Relaxed structures: I4/mmm MoSi2(110) on P63/mmc V2AlC(0001)

3 cells of MoSi2(110) on 7 of V2AlC(0001), with [3-3-1] along [5-4-10]; the film is strained by −2.5% and −2.7% in the plane and +0.7% along its normal. The learned potential PET-MAD placed the film on the substrate, for up to three pairs of terminations. DFT then relaxed up to 6 Å on each side of the interface, with the rest of the substrate held and the rest of the film rigid, and the same atoms of each slab alone.

The interface (14 Al, 14 C, 18 Mo, 36 Si and 28 V atoms), relaxed in r2SCAN+rVV10:
110
Lattice="-1.4399 7.4818 0 -5.7595 -4.9878 0 0 0 38.4" pbc="T T F"
Al -5.758 -3.321 6.91
Al -4.318 -0.827 6.91
Al -1.438 -0.827 6.91
Al -5.758 1.667 6.91
Al -2.878 1.667 6.91
Al -4.318 4.161 6.91
Al -1.438 4.161 6.91
V -5.759 -1.661 9.115
V -2.879 -1.661 9.115
V -4.319 0.833 9.115
V -1.439 0.833 9.115
V -5.759 3.327 9.115
V -2.879 3.327 9.115
V -1.439 5.821 9.115
C -5.759 -4.984 10.238
C -4.319 -2.49 10.238
C -5.759 0.004 10.238
C -2.88 0.003 10.238
C -4.319 2.497 10.238
C -1.44 2.497 10.238
C -2.88 4.991 10.238
V -5.759 -3.323 11.37
V -4.319 -0.829 11.37
V -1.439 -0.829 11.37
V -5.759 1.665 11.37
V -2.879 1.665 11.37
V -4.319 4.159 11.37
V -1.439 4.159 11.37
Al -5.76 -1.663 13.519
Al -2.88 -1.663 13.519
Al -4.32 0.831 13.519
Al -1.44 0.831 13.519
Al -5.76 3.325 13.519
Al -2.88 3.325 13.519
Al -1.44 5.819 13.519
V -1.432 -0.807 15.641
V -4.335 4.149 15.639
V -1.418 4.147 15.642
V -5.758 -3.323 15.674
V -4.324 -0.817 15.694
V -5.747 1.653 15.698
V -2.89 1.661 15.689
C -2.877 4.992 16.669
C -4.297 -2.479 16.788
C -5.753 -0.01 16.833
C -2.865 0.012 16.807
C -7.194 2.475 16.794
C -4.327 2.498 16.815
C -1.459 2.506 16.792
V -5.782 -1.722 17.934
V -2.806 -1.658 17.863
V -1.384 0.839 17.928
V -5.778 3.374 17.916
V -2.904 3.392 17.871
V -1.483 5.76 17.891
V -4.297 0.83 17.996
Si -5.756 -3.342 20.041
Si -2.886 4.978 19.994
Si -6.29 -0.756 20.142
Si -1.978 -0.093 20.141
Mo -3.903 -1.658 20.21
Mo -6.686 1.698 20.222
Mo -2.4 2.43 20.211
Si -4.749 3.335 20.168
Si -4.351 0.834 20.413
Si -2.653 -2.096 22.427
Si -0.728 -0.427 22.435
Si -1.204 2.067 22.425
Mo -1.691 4.561 22.449
Mo -4.572 -3.743 22.47
Si -5.053 -1.26 22.457
Mo -3.12 0.394 22.487
Si -5.55 1.253 22.514
Si -3.599 2.899 22.453
Si -5.766 -3.333 24.73
Mo -3.848 -1.67 24.739
Si -6.259 -0.842 24.729
Si -1.93 -0.009 24.749
Mo -6.734 1.652 24.74
Mo -2.41 2.484 24.738
Si -4.815 3.321 24.73
Si -2.886 4.974 24.732
Si -4.322 0.818 24.752
Mo -4.57 -3.75 27.015
Si -2.657 -2.084 27.017
Si -5.042 -1.259 27.015
Si -0.723 -0.428 27.015
Mo -3.13 0.406 27.015
Si -5.537 1.241 27.017
Si -1.218 2.072 27.017
Si -3.602 2.898 27.015
Mo -1.691 4.563 27.015
Si -5.767 -3.333 29.3
Mo -3.85 -1.67 29.262
Si -6.252 -0.839 29.301
Si -1.933 -0.007 29.301
Si -4.327 0.823 29.3
Mo -6.73 1.655 29.262
Mo -2.411 2.486 29.262
Si -4.812 3.318 29.301
Si -2.888 4.98 29.3
Mo -4.571 -3.746 31.47
Mo -3.131 0.411 31.47
Mo -1.691 4.567 31.47
Si -2.668 -2.077 31.56
Si -5.035 -1.255 31.563
Si -0.716 -0.424 31.563
Si -5.547 1.249 31.56
Si -1.228 2.08 31.56
Si -3.595 2.901 31.563

The strained slab of I4/mmm MoSi2(110) alone (18 Mo and 36 Si atoms), relaxed in r2SCAN+rVV10:
54
Lattice="-1.4399 7.4818 0 -5.7595 -4.9878 0 0 0 25.6" pbc="T T F"
Si -5.742 -3.334 7.1
Si -6.261 -0.827 7.1
Si -1.942 0.005 7.1
Si -4.302 0.822 7.1
Si -4.822 3.33 7.1
Si -2.862 4.979 7.1
Mo -3.842 -1.665 7.17
Mo -6.721 1.661 7.17
Mo -2.402 2.492 7.17
Mo -4.561 -3.743 9.391
Si -2.653 -2.077 9.357
Si -5.03 -1.253 9.358
Si -0.71 -0.422 9.358
Mo -3.121 0.413 9.391
Si -5.532 1.248 9.357
Si -1.213 2.08 9.357
Si -3.59 2.903 9.358
Mo -1.681 4.57 9.391
Si -5.757 -3.329 11.654
Mo -3.84 -1.666 11.652
Si -6.242 -0.834 11.653
Si -1.922 -0.002 11.653
Si -4.317 0.827 11.654
Mo -6.719 1.659 11.652
Mo -2.4 2.491 11.652
Si -4.802 3.323 11.653
Si -2.877 4.984 11.654
Mo -4.559 -3.745 13.93
Si -2.646 -2.079 13.931
Si -5.031 -1.254 13.929
Si -0.711 -0.422 13.929
Mo -3.119 0.411 13.93
Si -5.526 1.246 13.931
Si -1.206 2.077 13.931
Si -3.591 2.903 13.929
Mo -1.679 4.568 13.93
Si -5.756 -3.328 16.215
Mo -3.839 -1.665 16.177
Si -6.241 -0.833 16.216
Si -1.921 -0.002 16.216
Si -4.316 0.828 16.215
Mo -6.719 1.66 16.177
Mo -2.399 2.491 16.177
Si -4.801 3.323 16.216
Si -2.876 4.985 16.215
Mo -4.559 -3.74 18.385
Mo -3.119 0.416 18.385
Mo -1.679 4.573 18.385
Si -2.656 -2.071 18.475
Si -5.024 -1.25 18.478
Si -0.704 -0.419 18.478
Si -5.536 1.254 18.475
Si -1.216 2.085 18.475
Si -3.584 2.906 18.478
